Relaxed structures: P-4m2 CdZnTe2(001) [zincblende (100)] on Fd-3m Ge(100)

4 cells of CdZnTe2(001) on 5 of Ge(100), with [010] along [01-3]; the film is strained by +1.0% and +1.0% in the plane and −1.2% along its normal. The learned potential PET-MAD placed the film on the substrate, for up to three pairs of terminations. DFT then relaxed up to 6 Å on each side of the interface, with the rest of the substrate held and the rest of the film rigid, and the same atoms of each slab alone.

The strained slab of P-4m2 CdZnTe2(001) [zincblende (100)] alone (16 Cd, 32 Te and 16 Zn atoms), relaxed in r2SCAN+rVV10:
64
Lattice="4.0008 8.0016 0 -8.0016 4.0008 0 0 0 35.84" pbc="T T F"
Zn -0.707 0.564 6.7
Te 0.392 2.762 6.7
Te -3.806 4.367 6.699
Te 2.195 6.368 6.699
Zn -2.708 6.566 6.7
Te -1.608 8.763 6.699
Cd -1.709 3.561 8.458
Cd -5.709 5.561 8.457
Cd 0.292 7.562 8.457
Cd -3.709 9.562 8.458
Te -2.703 1.557 10.174
Te -6.719 3.566 10.174
Te -0.717 5.566 10.174
Te -4.703 7.559 10.174
Zn -0.711 0.559 11.618
Zn -4.712 2.559 11.618
Zn 1.289 4.56 11.618
Zn -2.712 6.56 11.618
Te 0.289 2.559 13.063
Te -3.712 4.56 13.063
Te 2.289 6.56 13.063
Te -1.711 8.561 13.063
Cd -1.711 3.56 14.77
Cd -5.712 5.56 14.77
Cd 0.289 7.56 14.77
Cd -3.712 9.561 14.77
Te -2.712 1.559 16.477
Te -6.712 3.56 16.477
Te -0.711 5.56 16.477
Te -4.712 7.56 16.477
Zn -0.711 0.559 17.922
Zn -4.712 2.559 17.922
Zn 1.289 4.56 17.922
Zn -2.712 6.56 17.922
Te 0.289 2.559 19.368
Te -3.712 4.56 19.368
Te 2.289 6.56 19.368
Te -1.711 8.561 19.368
Cd -1.711 3.56 21.075
Cd -5.712 5.56 21.075
Cd 0.289 7.56 21.075
Cd -3.712 9.561 21.075
Te -2.712 1.559 22.781
Te -6.712 3.56 22.781
Te -0.711 5.56 22.781
Te -4.712 7.56 22.781
Zn -0.711 0.559 24.227
Zn -4.712 2.559 24.227
Zn 1.289 4.56 24.227
Zn -2.712 6.56 24.227
Te 0.292 2.566 25.66
Te -3.713 4.555 25.661
Te 2.288 6.555 25.661
Te -1.709 8.568 25.66
Cd -1.708 3.564 27.384
Cd -5.707 5.568 27.38
Cd 0.294 7.568 27.38
Cd -3.708 9.565 27.384
Te -2.526 1.473 29.146
Zn -4.718 2.563 29.14
Te -6.907 3.665 29.142
Zn 1.283 4.564 29.14
Te -0.905 5.665 29.142
Te -4.527 7.474 29.146
